Relaxed crystal structures

Ac2FeAlO6 (R32), relaxed in r2SCAN+U:
{"group": "R32", "cell": {"a": 5.547, "c": 27.188}, "sites": [["Ac", "3a", 0, 0, 0], ["Ac", "3b", 0, 0, 0.5], ["Ac", "6c", 0, 0, 0.2491], ["Fe", "6c", 0, 0, 0.3763], ["Al", "6c", 0, 0, 0.1262], ["O", "9d", 0.5171, 0, 0], ["O", "9e", 0.5122, 0, 0.5], ["O", "18f", 0.4906, 0.0101, 0.2478]]}

Ac2FeAlO6 (P4/nbm), relaxed in r2SCAN+U:
{"group": "P4/nbm", "origin": 1, "cell": {"a": 5.542, "c": 15.763}, "sites": [["Ac", "2c", 0, 0.5, 0], ["Ac", "2d", 0, 0.5, 0.5], ["Ac", "4h", 0, 0.5, 0.2565], ["Fe", "4g", 0, 0, 0.1289], ["Al", "4g", 0, 0, 0.3794], ["O", "2a", 0, 0, 0], ["O", "2b", 0, 0, 0.5], ["O", "4g", 0, 0, 0.2592], ["O", "8m", 0.2135, 0.7135, 0.1282], ["O", "8m", 0.2548, 0.7548, 0.3788]]}
